Relaxed surfaces of SCl2Ag4 (Fd-3m)

Miller indices refer to the conventional cell with roughly a = 11.2 Å. A slab's termination, or an adsorbate's site, needn't be the most stable one. Unless it was free, the lattice is the bulk crystal's, which may come from another functional.

A (310) slab (48 Ag, 24 Cl and 12 S atoms), relaxed in r2SCAN+rVV10 with the first 34 atoms held:
84
Lattice="10.8992 0 0 0 17.2331 0 0 0 24.7443" pbc="T T F"
Cl 5.45 3.447 10.649
Ag 8.171 3.451 10.647
Cl 0 12.063 10.649
Ag 8.178 12.068 10.647
Ag 2.728 3.442 10.651
Ag 2.721 12.059 10.651
S 9.537 1.723 11.511
Ag 5.453 6.029 11.506
Cl 8.174 6.032 11.511
Ag 10.896 6.034 11.515
S 6.812 10.34 11.511
Cl 8.174 14.648 11.511
Ag 10.896 14.646 11.506
Ag 5.453 14.65 11.515
Ag 2.728 0.004 12.37
Cl 5.45 0 12.372
Cl 0 8.617 12.372
Ag 2.721 8.621 12.37
Ag 8.178 8.612 12.374
Ag 8.171 17.229 12.374
Ag 0.004 2.587 13.238
Cl 2.725 2.585 13.234
Ag 5.446 2.583 13.229
S 4.087 6.893 13.234
Ag 0.004 11.199 13.229
Cl 2.725 11.202 13.234
Ag 5.446 11.204 13.238
S 1.362 15.51 13.234
Cl 0 5.17 14.095
Ag 2.721 5.165 14.098
Ag 8.178 5.174 14.093
Ag 2.728 13.782 14.098
Cl 5.45 13.786 14.095
Ag 8.171 13.791 14.093
S 9.529 8.61 7.66
Cl 5.479 11.069 7.709
S 6.228 17.216 7.68
Cl 8.981 3.815 7.931
Ag 7.737 1.767 8.113
Cl 8.352 12.99 8.145
Ag 7.676 10.115 8.213
Ag 7.255 15.169 8.271
Ag 7.191 5.3 8.472
Cl 0.749 16.235 8.484
Ag 10.091 14.536 8.679
Ag 0.08 7.06 8.823
Ag 4.559 15.869 8.887
Cl 5.605 7.008 9.051
Ag 4.885 12.947 9.12
Ag 10.377 9.977 9.42
S 1.25 5.118 9.614
Ag 8.279 7.754 9.59
Cl 2.401 9.566 9.852
Ag 5.919 0.848 9.992
Cl 2.958 1.008 10
Ag 4.819 9.883 10.24
S 3.354 14.373 10.33
Ag 0.349 0.207 10.635
Ag 2.757 6.176 11.142
Ag 8.207 2.44 13.602
Ag 5.798 8.409 14.11
S 8.803 11.477 14.414
Ag 10.268 15.967 14.504
Cl 8.407 7.609 14.745
Ag 0.47 7.769 14.752
Cl 7.851 16.283 14.892
S 6.699 3.498 15.13
Ag 2.83 0.863 15.154
Ag 4.928 15.873 15.324
Ag 10.335 12.903 15.625
Cl 0.155 1.609 15.693
Ag 5.529 1.556 15.922
Ag 10.009 9.98 15.858
Ag 4.642 11.314 16.066
Ag 1.741 3.317 16.272
Cl 6.198 9.615 16.261
Ag 1.805 10.681 16.473
Ag 2.226 15.735 16.532
Ag 2.287 6.85 16.631
Cl 2.903 12.859 16.599
Cl 3.532 4.802 16.813
Cl 0.029 14.781 17.036
S 4.08 0.007 17.085
S 0.779 8.633 17.064

A (111) slab (32 Ag, 16 Cl and 8 S atoms), relaxed in r2SCAN+rVV10 with the first 22 atoms held:
56
Lattice="7.7069 0 0 0 13.3487 0 0 0 26.9853" pbc="T T F"
Ag 0.005 0.003 11.917
Ag 3.848 0.003 11.917
Ag 1.927 3.331 11.917
Ag 5.78 3.337 11.913
Ag 3.858 6.677 11.917
Ag 7.702 6.677 11.917
Ag 1.927 10.012 11.913
Ag 5.78 10.006 11.917
S 1.927 5.562 12.706
S 5.78 12.236 12.706
Cl 1.927 1.112 13.493
Cl 5.78 7.787 13.493
S 5.78 3.337 14.279
S 1.927 10.012 14.279
Ag 0.005 2.222 15.068
Ag 3.848 2.222 15.068
Ag 1.927 5.562 15.072
Ag 5.78 5.568 15.068
Ag 3.858 8.896 15.068
Ag 7.702 8.896 15.068
Ag 1.927 12.242 15.068
Ag 5.78 12.236 15.072
Cl 5.78 3.405 7.234
S 5.78 12.099 7.553
S 1.927 5.453 7.696
Ag 5.78 1.124 8.144
Ag 4.153 4.934 8.496
Ag 7.407 4.934 8.496
Ag 1.927 3.256 8.924
Ag 5.78 10.13 9.097
Ag 4.04 12.369 9.139
Ag 7.52 12.369 9.139
Ag 1.927 5.894 10.084
Cl 0 2.11 10.346
Cl 3.853 2.11 10.346
Cl 1.927 12.178 10.338
Cl 3.868 8.829 10.376
Cl 7.692 8.829 10.376
Cl 5.78 5.494 10.46
Cl 1.927 3.405 16.526
Cl 0.014 0.07 16.609
Cl 3.839 0.07 16.609
Cl 0 6.789 16.639
Cl 3.854 6.789 16.639
Cl 5.78 10.07 16.647
Ag 5.78 3.005 16.901
Ag 0.187 9.878 17.846
Ag 3.667 9.878 17.846
Ag 1.927 12.118 17.889
Ag 5.78 5.643 18.061
Ag 0.299 3.966 18.489
Ag 3.554 3.966 18.489
Ag 1.927 7.775 18.841
S 5.78 3.446 19.289
S 1.927 10.148 19.432
Cl 1.927 5.494 19.752

A (310) slab (72 Ag, 36 Cl and 18 S atoms), relaxed in r2SCAN+rVV10 with the first 56 atoms held:
126
Lattice="10.8992 0 0 0 17.2331 0 0 0 29.0549" pbc="T T F"
Cl 0 1.723 11.513
Ag 2.721 1.728 11.511
Ag 8.178 1.719 11.515
Ag 2.728 10.344 11.511
Cl 5.45 10.34 11.513
Ag 8.171 10.335 11.515
S 4.087 0 12.374
Ag 0.004 4.306 12.37
Cl 2.725 4.308 12.374
Ag 5.446 4.311 12.379
S 1.362 8.617 12.374
Ag 0.004 12.927 12.379
Cl 2.725 12.925 12.374
Ag 5.446 12.923 12.37
Ag 2.728 6.889 13.238
Cl 5.45 6.893 13.236
Ag 8.171 6.898 13.234
Cl 0 15.51 13.236
Ag 2.721 15.505 13.238
Ag 8.178 15.514 13.234
Ag 5.453 0.864 14.102
Cl 8.174 0.862 14.098
Ag 10.896 0.859 14.093
S 9.537 5.17 14.098
Ag 5.453 9.476 14.093
Cl 8.174 9.478 14.098
Ag 10.896 9.48 14.102
S 6.812 13.786 14.098
Cl 5.45 3.447 14.959
Ag 8.171 3.442 14.962
Ag 2.728 3.451 14.957
Cl 0 12.063 14.959
Ag 2.721 12.068 14.957
Ag 8.178 12.059 14.962
S 1.362 1.723 15.821
Ag 0.004 6.034 15.826
Cl 2.725 6.032 15.821
Ag 5.446 6.029 15.817
S 4.087 10.34 15.821
Ag 0.004 14.646 15.817
Cl 2.725 14.648 15.821
Ag 5.446 14.65 15.826
Cl 5.45 0 16.683
Ag 8.171 0.004 16.68
Cl 0 8.617 16.683
Ag 2.721 8.612 16.685
Ag 8.178 8.621 16.68
Ag 2.728 17.229 16.685
Ag 5.453 2.583 17.54
Cl 8.174 2.585 17.544
Ag 10.896 2.587 17.549
S 6.812 6.893 17.544
Ag 5.453 11.204 17.549
Cl 8.174 11.202 17.544
Ag 10.896 11.199 17.54
S 9.537 15.51 17.544
Cl 8.487 6.603 6.698
Cl 7.862 15.219 6.698
Ag 9.074 4.278 6.853
Ag 7.275 12.895 6.853
S 9.329 1.902 7.103
S 7.02 10.519 7.103
Ag 6.432 6.579 7.984
Ag 9.917 15.196 7.984
Ag 7.826 0.209 8.211
Ag 8.523 8.826 8.211
Ag 0.39 2.135 8.441
Ag 5.06 10.752 8.441
S 4.144 6.749 8.648
S 1.306 15.366 8.648
Cl 5.23 0.268 8.759
Cl 0.219 8.885 8.759
Ag 2.542 0.188 8.924
Ag 2.907 8.804 8.924
Ag 8.153 2.875 8.979
Ag 8.196 11.492 8.979
Cl 2.734 2.774 9.05
Cl 2.715 11.391 9.05
Ag 2.353 5.563 9.695
Ag 3.097 14.179 9.695
Cl 10.804 4.943 9.757
Cl 5.545 13.559 9.757
Ag 5.614 2.263 10.269
Ag 5.379 8.067 10.253
Ag 10.735 10.879 10.269
Ag 0.071 16.683 10.253
Cl 8.081 7.849 10.805
Cl 8.268 16.465 10.805
S 7.314 3.953 10.952
Ag 0.14 7.095 10.96
S 9.035 12.57 10.952
Ag 5.309 15.712 10.96
Ag 2.488 4.085 17.646
Ag 2.962 12.701 17.646
Cl 0.084 5.171 18.327
Cl 5.366 13.788 18.327
Ag 4.623 5.985 18.679
Ag 0.826 14.602 18.679
Ag 8.306 5.46 18.806
Ag 8.043 14.077 18.806
Ag 10.367 0.033 18.923
Ag 5.981 8.65 18.923
Ag 2.492 1.467 19.119
Cl 2.562 7.554 19.149
Ag 2.957 10.083 19.119
Cl 2.887 16.17 19.149
S 4.01 3.464 19.463
S 1.44 12.081 19.463
Ag 10.574 7.241 19.642
Ag 5.775 15.858 19.642
Ag 5.277 1.507 20.14
Ag 0.172 10.124 20.14
Cl 0.145 1.927 20.244
Cl 5.305 10.543 20.244
Ag 6.234 4.169 20.338
Ag 10.115 12.786 20.338
Ag 8.191 1.697 20.435
Ag 8.158 10.313 20.435
Cl 8.612 4.216 21.032
Ag 7.714 7.463 20.956
Cl 7.737 12.832 21.032
Ag 8.635 16.079 20.956
Cl 5.51 6.547 21.302
Cl 10.839 15.163 21.302
S 6.618 0.012 21.405
S 9.73 8.629 21.405

A (310) slab (72 Ag, 36 Cl and 18 S atoms), relaxed in r2SCAN+rVV10 with the first 48 atoms held:
126
Lattice="10.8992 0 0 0 17.2331 0 0 0 29.9143" pbc="T T F"
Ag 2.728 0.004 12.37
Cl 5.45 0 12.372
Cl 0 8.617 12.372
Ag 2.721 8.621 12.37
Ag 8.178 8.612 12.374
Ag 8.171 17.229 12.374
Ag 0.004 2.587 13.238
Cl 2.725 2.585 13.234
Ag 5.446 2.583 13.229
S 4.087 6.893 13.234
Ag 0.004 11.199 13.229
Cl 2.725 11.202 13.234
Ag 5.446 11.204 13.238
S 1.362 15.51 13.234
Cl 0 5.17 14.095
Ag 2.721 5.165 14.098
Ag 8.178 5.174 14.093
Ag 2.728 13.782 14.098
Cl 5.45 13.786 14.095
Ag 8.171 13.791 14.093
S 6.812 3.447 14.957
Ag 5.453 7.757 14.962
Cl 8.174 7.755 14.957
Ag 10.896 7.753 14.953
S 9.537 12.063 14.957
Ag 5.453 16.369 14.953
Cl 8.174 16.371 14.957
Ag 10.896 16.374 14.962
Cl 0 1.723 15.819
Ag 2.721 1.728 15.817
Ag 8.178 1.719 15.821
Ag 2.728 10.344 15.817
Cl 5.45 10.34 15.819
Ag 8.171 10.335 15.821
S 4.087 0 16.68
Ag 0.004 4.306 16.676
Cl 2.725 4.308 16.68
Ag 5.446 4.311 16.685
S 1.362 8.617 16.68
Ag 0.004 12.927 16.685
Cl 2.725 12.925 16.68
Ag 5.446 12.923 16.676
Ag 2.728 6.889 17.544
Cl 5.45 6.893 17.542
Ag 8.171 6.898 17.54
Cl 0 15.51 17.542
Ag 2.721 15.505 17.544
Ag 8.178 15.514 17.54
Cl 5.692 10.757 7.121
Ag 7.768 9.639 7.505
S 9.89 8.56 7.647
Cl 9.078 12.901 7.837
S 6.785 17.057 7.973
Ag 7.97 15.007 8.094
Cl 8.85 3.504 8.497
Cl 1.321 15.287 8.48
Ag 0.16 6.782 8.762
Ag 5.236 12.364 8.84
Ag 7.283 5.258 8.887
Ag 5.398 15.467 9.156
Cl 5.854 7.169 9.408
Ag 10.587 10.027 9.38
Ag 8.558 0.409 9.493
S 1.618 5.059 9.57
Ag 8.462 7.833 9.551
Ag 8.117 11.52 9.63
Ag 5.568 1.065 9.757
Cl 2.531 9.37 9.758
Ag 10.259 14.604 9.832
Cl 2.989 1.187 10.019
Ag 0.671 17.193 10.022
Ag 0.161 3.32 10.377
Ag 4.886 9.704 10.384
Ag 2.846 11.884 10.352
S 4.362 13.818 10.533
Cl 0.183 12.017 10.743
Cl 5.616 3.64 10.779
Ag 2.041 14.768 10.996
Ag 7.913 2.697 11.064
Ag 3.254 5.803 11.179
S 9.997 1.31 11.349
S 6.93 10.436 11.441
Ag 6.578 13.097 11.441
Ag 0.486 6.098 11.517
Cl 8.586 5.999 11.613
Cl 8.527 14.729 11.624
Ag 6.125 6.275 12.113
Ag 6.125 0.619 17.801
Cl 8.586 0.894 18.302
Cl 8.527 9.397 18.29
Ag 0.486 0.796 18.397
Ag 6.578 11.029 18.474
S 6.93 13.691 18.473
S 9.997 5.583 18.565
Ag 3.254 1.09 18.735
Ag 7.913 4.196 18.85
Ag 2.041 9.358 18.919
Cl 5.616 3.253 19.135
Cl 0.183 12.109 19.172
S 4.362 10.308 19.381
Ag 0.161 3.573 19.538
Ag 4.886 14.423 19.53
Ag 2.846 12.242 19.562
Cl 2.989 5.706 19.895
Ag 0.671 6.933 19.892
Ag 10.259 9.522 20.083
Ag 5.568 5.829 20.157
Cl 2.531 14.756 20.156
S 1.618 1.834 20.344
Ag 8.117 12.606 20.285
Ag 8.558 6.484 20.422
Ag 8.462 16.293 20.363
Ag 10.587 14.1 20.534
Cl 5.854 16.957 20.506
Ag 5.398 8.66 20.758
Ag 7.283 1.636 21.027
Ag 5.236 11.762 21.075
Ag 0.16 0.111 21.152
Cl 8.85 3.389 21.417
Cl 1.321 8.839 21.435
Ag 7.97 9.12 21.821
S 6.785 7.069 21.941
Cl 9.078 11.225 22.077
S 9.89 15.567 22.267
Ag 7.768 14.487 22.409
Cl 5.692 13.37 22.793

A (111) slab (48 Ag, 24 Cl and 12 S atoms), relaxed in r2SCAN+rVV10 with the first 34 atoms held:
84
Lattice="7.7069 0 0 0 13.3487 0 0 0 33.2779" pbc="T T F"
S 1.927 5.562 12.706
S 5.78 12.236 12.706
Cl 1.927 1.112 13.493
Cl 5.78 7.787 13.493
S 5.78 3.337 14.279
S 1.927 10.012 14.279
Ag 0.005 2.222 15.068
Ag 3.848 2.222 15.068
Ag 1.927 5.562 15.072
Ag 5.78 5.568 15.068
Ag 3.858 8.896 15.068
Ag 7.702 8.896 15.068
Ag 1.927 12.242 15.068
Ag 5.78 12.236 15.072
Cl 0 0 16.639
Cl 3.853 0 16.639
Cl 1.927 3.337 16.639
Cl 0 6.674 16.639
Cl 3.853 6.674 16.639
Cl 5.78 10.012 16.639
Ag 1.927 1.112 18.206
Ag 5.78 1.107 18.21
Ag 0.005 4.452 18.21
Ag 3.848 4.452 18.21
Ag 1.927 7.781 18.21
Ag 5.78 7.787 18.206
Ag 3.858 11.127 18.21
Ag 7.702 11.127 18.21
S 5.78 3.337 18.999
S 1.927 10.012 18.999
Cl 1.927 5.562 19.785
Cl 5.78 12.236 19.785
S 1.927 1.112 20.572
S 5.78 7.787 20.572
Cl 5.78 3.779 7.291
S 5.78 12.434 7.718
S 1.927 5.745 7.788
Ag 5.78 1.458 8.04
Ag 1.927 3.492 8.738
Ag 4.177 5.295 8.703
Ag 7.384 5.295 8.703
Ag 5.78 10.426 9.134
Ag 3.971 12.595 9.281
Ag 7.59 12.595 9.281
Cl 0.065 2.256 10.183
Cl 3.789 2.256 10.183
Ag 1.927 5.989 10.207
Cl 3.899 8.952 10.212
Cl 7.662 8.952 10.212
Cl 1.927 12.273 10.6
Cl 5.78 5.559 10.7
Ag 1.927 3.324 11.806
Ag 5.78 3.165 11.872
Ag 1.927 9.757 11.868
Ag 5.78 9.986 11.914
Ag 4.234 0.547 11.982
Ag 7.327 0.547 11.982
Ag 0.243 7.212 12.068
Ag 3.611 7.212 12.068
Ag 0.243 12.811 21.21
Ag 3.611 12.811 21.21
Ag 4.234 6.128 21.296
Ag 7.327 6.128 21.296
Ag 5.78 3.51 21.406
Ag 5.78 10.037 21.364
Ag 1.927 10.266 21.41
Ag 1.927 3.35 21.472
Cl 5.78 1.115 22.578
Cl 1.927 7.75 22.677
Ag 1.927 0.685 23.071
Cl 0.065 4.419 23.095
Cl 3.789 4.419 23.095
Cl 3.899 11.071 23.066
Cl 7.662 11.071 23.066
Ag 3.971 7.428 23.997
Ag 7.59 7.428 23.997
Ag 5.78 9.597 24.144
Ag 1.927 3.182 24.54
Ag 4.177 1.379 24.575
Ag 7.384 1.379 24.575
Ag 5.78 5.216 25.237
S 1.927 0.929 25.49
S 5.78 7.589 25.56
Cl 5.78 2.896 25.987

A (110) slab (24 Ag, 12 Cl and 6 S atoms), relaxed in r2SCAN+rVV10 with the first 20 atoms held:
42
Lattice="7.7069 0 0 0 10.8992 0 0 0 25.9603" pbc="T T F"
Ag 5.78 0.004 11.048
Ag 1.927 10.896 11.048
Cl 5.78 2.725 11.053
Ag 5.78 5.446 11.058
Ag 1.927 5.453 11.058
Cl 1.927 8.174 11.053
S 1.927 1.362 12.98
Ag 3.858 2.728 12.98
Ag 7.702 2.728 12.98
Cl 0 5.45 12.98
Cl 3.853 5.45 12.98
Ag 0.005 8.171 12.98
Ag 3.848 8.171 12.98
S 5.78 9.537 12.98
Ag 5.78 0.004 14.912
Cl 5.78 2.725 14.907
Ag 5.78 5.446 14.902
Ag 1.927 5.453 14.902
Cl 1.927 8.174 14.907
Ag 1.927 10.896 14.912
Cl 5.78 3.789 7.272
Ag 5.78 1.7 8.478
Ag 4.024 5.28 8.826
Ag 7.536 5.28 8.826
S 1.927 4.217 8.949
S 5.78 6.938 8.942
Ag 1.927 1.883 9.049
Cl 0.051 10.89 9.024
Cl 3.803 10.89 9.024
Ag 4.355 8.539 10.079
Ag 7.206 8.539 10.079
Ag 4.355 8.539 15.882
Ag 7.206 8.539 15.882
Ag 1.927 1.883 16.911
Cl 0.051 10.89 16.937
Cl 3.803 10.89 16.937
S 1.927 4.217 17.011
S 5.78 6.938 17.018
Ag 4.024 5.28 17.134
Ag 7.536 5.28 17.134
Ag 5.78 1.7 17.482
Cl 5.78 3.789 18.688

A (110) slab (40 Ag, 20 Cl and 10 S atoms), relaxed in r2SCAN+rVV10 with the first 20 atoms held:
70
Lattice="7.7069 0 0 0 10.8992 0 0 0 33.6672" pbc="T T F"
Ag 5.78 0.004 14.912
Cl 5.78 2.725 14.907
Ag 5.78 5.446 14.902
Ag 1.927 5.453 14.902
Cl 1.927 8.174 14.907
Ag 1.927 10.896 14.912
Cl 0 0 16.834
Cl 3.853 0 16.834
Ag 3.858 2.721 16.834
Ag 7.702 2.721 16.834
S 1.927 4.087 16.834
S 5.78 6.812 16.834
Ag 0.005 8.178 16.834
Ag 3.848 8.178 16.834
Ag 5.78 0.004 18.755
Cl 5.78 2.725 18.76
Ag 5.78 5.446 18.765
Ag 1.927 5.453 18.765
Cl 1.927 8.174 18.76
Ag 1.927 10.896 18.755
Cl 5.78 3.834 7.364
Ag 5.78 1.63 8.346
S 1.927 4.089 8.789
Ag 4.001 5.322 8.919
Ag 7.559 5.322 8.919
S 5.78 7.062 8.858
Cl 0.052 0.105 9.246
Cl 3.802 0.105 9.246
Ag 1.927 1.899 9.908
Ag 4.257 8.457 10.185
Ag 7.304 8.457 10.185
Cl 5.78 3.078 10.929
Ag 5.78 0.151 10.979
Ag 1.927 4.624 11.116
Ag 5.78 6.075 11.153
Cl 1.927 8.546 11.313
Ag 1.927 10.889 12.073
Ag 0.01 2.32 12.169
Ag 3.843 2.32 12.169
S 5.78 9.638 12.937
Cl 0.086 5.354 12.951
Cl 3.767 5.354 12.951
Ag 4.285 7.783 13.18
Ag 7.276 7.783 13.18
S 1.927 1.945 13.507
S 1.927 1.945 20.16
Ag 4.285 7.783 20.487
Ag 7.276 7.783 20.487
Cl 0.086 5.354 20.717
Cl 3.767 5.354 20.717
S 5.78 9.638 20.731
Ag 0.01 2.32 21.498
Ag 3.843 2.32 21.498
Ag 1.927 10.889 21.594
Cl 1.927 8.546 22.354
Ag 5.78 6.075 22.515
Ag 1.927 4.624 22.552
Ag 5.78 0.151 22.688
Cl 5.78 3.078 22.738
Ag 4.257 8.457 23.482
Ag 7.304 8.457 23.482
Ag 1.927 1.899 23.759
Cl 0.052 0.105 24.421
Cl 3.802 0.105 24.421
Ag 4.001 5.322 24.748
Ag 7.559 5.322 24.748
S 5.78 7.062 24.809
S 1.927 4.089 24.878
Ag 5.78 1.63 25.322
Cl 5.78 3.834 26.303

A (311) slab (64 Ag, 32 Cl and 16 S atoms), relaxed in r2SCAN+rVV10 with the first 38 atoms held:
112
Lattice="13.3487 0 0 4.4496 14.7575 0 0 0 27.5449" pbc="T T F"
S 5.562 0.335 11.719
S 7.787 7.714 11.719
Cl 10.012 1.006 12.129
Cl 4.45 4.696 12.129
Cl 11.124 4.696 12.129
Cl 12.236 8.385 12.129
Cl 6.674 12.074 12.129
Cl 13.349 12.074 12.129
S 1.112 1.677 12.54
S 3.337 9.056 12.54
Ag 13.346 6.038 12.946
Ag 15.571 13.417 12.946
Ag 12.231 2.35 12.952
Ag 5.562 2.353 12.954
Ag 6.671 6.033 12.954
Ag 7.787 9.732 12.954
Ag 14.455 9.728 12.952
Ag 8.896 13.412 12.954
Cl 7.787 3.689 13.772
Cl 10.012 11.068 13.772
Ag 2.228 1.341 14.599
Ag 8.902 1.346 14.591
Ag 3.343 5.029 14.593
Ag 10.012 5.026 14.591
Ag 4.452 8.719 14.599
Ag 11.127 8.725 14.591
Ag 5.568 12.408 14.593
Ag 12.236 12.405 14.591
S 14.461 5.702 15.005
S 16.686 13.081 15.005
Cl 4.45 2.683 15.416
Cl 11.124 2.683 15.416
Cl 5.562 6.373 15.416
Cl 6.674 10.062 15.416
Cl 13.349 10.062 15.416
Cl 7.787 13.751 15.416
S 10.012 7.043 15.826
S 12.236 14.422 15.826
Cl 8.519 7.627 6.98
Cl 5.96 9.938 7.698
Ag 9.416 9.508 8.248
S 12.12 2.608 8.303
Ag 8.39 5.614 8.332
Ag 3.655 10.074 8.349
Cl 13.466 14.166 8.601
Cl 2.707 2.584 8.659
Cl 11.564 7.051 8.693
Cl 6.697 13.518 8.805
Ag 9.859 3.174 8.861
Ag 13.141 8.864 9.033
S 7.481 3.516 9.101
Cl 4.462 6.998 9.13
Ag 12.683 11.698 9.137
S 14.872 10.484 9.232
S 10.224 11.518 9.159
Ag 3.496 4.755 9.271
Ag 7.068 8.178 9.3
Ag 11.137 0.628 9.399
Ag 12.228 4.697 9.581
Ag 5.885 11.204 9.876
Ag 8.947 13.45 10.02
Ag 6.267 5.345 10.18
Ag 4.11 1.545 10.289
Ag 13.414 2.196 10.304
Ag 15.567 8.275 10.306
Ag 11.848 14.64 10.296
Ag 9.797 7.455 10.377
Cl 14.516 5.914 10.525
Cl 16.919 13.48 10.645
Ag 10.995 10.157 10.941
Ag 6.166 14.704 10.922
Ag 8.228 2.655 11.246
Ag 16.635 11.13 11.285
Ag 5.505 8.682 11.622
Ag 1.839 3.908 11.965
Ag 15.959 10.85 15.58
Ag 12.293 6.076 15.923
Ag 1.164 3.627 16.26
Ag 9.57 12.103 16.299
Ag 11.632 0.053 16.623
Ag 6.803 4.6 16.604
Cl 0.879 1.277 16.9
Cl 3.282 8.844 17.02
Ag 5.951 0.118 17.249
Ag 2.231 6.482 17.239
Ag 8.001 7.303 17.168
Ag 4.385 12.562 17.241
Ag 13.689 13.213 17.256
Ag 11.531 9.413 17.365
Ag 8.851 1.307 17.525
Ag 11.913 3.554 17.669
Ag 5.57 10.06 17.964
Ag 6.661 14.129 18.146
Ag 10.73 6.579 18.245
S 2.926 4.273 18.313
Ag 14.302 10.003 18.274
Ag 5.115 3.059 18.408
S 7.574 3.239 18.386
Cl 13.336 7.759 18.415
S 10.317 11.241 18.444
Ag 4.657 5.894 18.512
Cl 11.101 1.24 18.74
Ag 7.939 11.584 18.684
Cl 4.333 0.591 18.944
Cl 6.234 7.706 18.852
Cl 15.091 12.173 18.885
Ag 14.143 4.684 19.196
Ag 9.408 9.143 19.213
S 5.678 12.149 19.242
Ag 8.382 5.249 19.297
Cl 11.839 4.82 19.847
Cl 9.279 7.13 20.565

A (100) slab (24 Ag, 12 Cl and 6 S atoms), relaxed in r2SCAN+rVV10 with the first 20 atoms held:
42
Lattice="7.7069 0 0 0 7.7069 0 0 0 30.7558" pbc="T T F"
Ag 5.78 1.922 12.65
Ag 5.78 5.785 12.65
Cl 0 0 12.653
Cl 3.853 0 12.653
Ag 1.927 1.922 12.657
Ag 1.927 5.785 12.657
S 5.78 3.853 14.016
Ag 0.005 0 15.374
Ag 3.848 0 15.374
Cl 1.927 1.927 15.378
Ag 0.005 3.853 15.381
Ag 3.848 3.853 15.381
Cl 1.927 5.78 15.378
S 5.78 0 16.74
Ag 1.927 1.932 18.099
Ag 5.78 1.932 18.106
Cl 0 3.853 18.103
Cl 3.853 3.853 18.103
Ag 1.927 5.775 18.099
Ag 5.78 5.775 18.106
Cl 7.277 3.853 7.252
Ag 0.811 1.952 8.057
Ag 0.811 5.755 8.057
S 2.121 0 8.226
Ag 3.857 0 9.896
Cl 5.831 1.803 10.016
Cl 5.831 5.904 10.016
Ag 7.592 3.853 10.062
Ag 0.954 0 10.336
Ag 4.361 3.853 10.799
S 1.983 3.853 11.252
S 1.983 0 19.504
Ag 4.361 0 19.957
Ag 0.954 3.853 20.42
Ag 7.592 0 20.694
Cl 5.831 2.051 20.74
Cl 5.831 5.656 20.74
Ag 3.857 3.853 20.86
S 2.121 3.853 22.53
Ag 0.811 1.901 22.699
Ag 0.811 5.806 22.699
Cl 7.277 0 23.503
